Relaxed crystal structures

LiMg(SO4)F (P-1), relaxed in r2SCAN:
{"group": "P-1", "cell": {"a": 5.154, "b": 5.394, "c": 7.113, "alpha": 106.82, "beta": 107.67, "gamma": 97.5}, "sites": [["Li", "2i", 0.2628, 0.6328, 0.7783], ["Mg", "1a", 0, 0, 0], ["Mg", "1b", 0, 0, 0.5], ["S", "2i", 0.3285, 0.6348, 0.2487], ["O", "2i", 0.6113, 0.756, 0.4075], ["O", "2i", 0.1144, 0.6545, 0.3489], ["O", "2i", 0.3213, 0.3511, 0.1452], ["O", "2i", 0.2696, 0.7656, 0.0889], ["F", "2i", 0.1083, 0.9158, 0.7552]]}

LiBe(SO4)F (Cc), relaxed in r2SCAN:
{"group": "Cc", "cell": {"a": 5.508, "b": 14.501, "c": 4.628, "beta": 89.54}, "sites": [["Li", "4a", 0.369, 0.0603, 0.509], ["Be", "4a", 0.1649, 0.1476, -0.005], ["S", "4a", 0.8725, 0.1683, 0.4975], ["O", "4a", 0.0981, 0.1364, 0.3396], ["O", "4a", 0.918, 0.1567, 0.8098], ["O", "4a", 0.3475, 0.2328, 0.9281], ["O", "4a", 0.6648, 0.1153, 0.4096], ["F", "4a", 0.304, 0.0604, 0.9036]]}

LiBe(SO4)F (Cc), relaxed in r2SCAN:
{"group": "Cc", "cell": {"a": 5.504, "b": 14.833, "c": 4.621, "beta": 90.34}, "sites": [["Li", "4a", 0.643, 0.0595, 0], ["Be", "4a", 0.1528, 0.1698, 0.0058], ["S", "4a", 0.8522, 0.147, 0.5007], ["O", "4a", 0.0856, 0.1584, 0.3512], ["O", "4a", 0.9019, 0.1401, 0.8184], ["O", "4a", 0.1891, 0.2768, 0.9396], ["O", "4a", 0.7297, 0.0642, 0.4085], ["F", "4a", 0.3622, 0.112, 0.9283]]}

BeAlSiO4F (Cc), relaxed in r2SCAN:
{"group": "Cc", "cell": {"a": 4.773, "b": 13.688, "c": 4.772, "beta": 111.27}, "sites": [["Al", "4a", 0.15, 0.0592, 0.35], ["Be", "4a", 0.0052, 0.2497, -0.0066], ["Si", "4a", 0.5048, 0.1444, 0.9904], ["O", "4a", 0.3686, 0.2351, 0.1301], ["O", "4a", 0.8709, 0.1524, 0.1131], ["O", "4a", 0.3922, 0.1521, 0.6238], ["O", "4a", 0.3688, 0.0482, 0.0941], ["F", "4a", 0.9293, 0.0375, 0.5825]]}

LiBe(SO4)F (Cc), relaxed in r2SCAN:
{"group": "Cc", "cell": {"a": 4.534, "b": 14.278, "c": 5.626, "beta": 86}, "sites": [["Li", "4a", 0.509, 0.0736, 0.369], ["Be", "4a", 0.012, 0.1726, 0.1276], ["S", "4a", 0.5407, 0.141, 0.837], ["O", "4a", 0.3681, 0.1508, 0.0729], ["O", "4a", 0.8552, 0.1489, 0.8828], ["O", "4a", 0.9566, 0.2851, 0.1714], ["O", "4a", 0.4789, 0.0511, 0.7271], ["F", "4a", 0.8996, 0.1137, 0.3329]]}

LiBe(SO4)F (P21), relaxed in r2SCAN:
{"group": "P2_1", "cell": {"a": 4.58, "b": 5.582, "c": 7.67, "beta": 108.37}, "sites": [["Li", "2a", 0.1217, 0.369, 0.1337], ["Be", "2a", 0.714, 0.144, 0.3497], ["S", "2a", 0.1778, 0.8485, 0.2857], ["O", "2a", 0.0114, 0.0815, 0.2775], ["O", "2a", 0.5067, 0.9011, 0.325], ["O", "2a", 0.8683, 0.1944, 0.5699], ["O", "2a", 0.0553, 0.724, 0.1099], ["F", "2a", 0.5379, 0.3468, 0.2398]]}
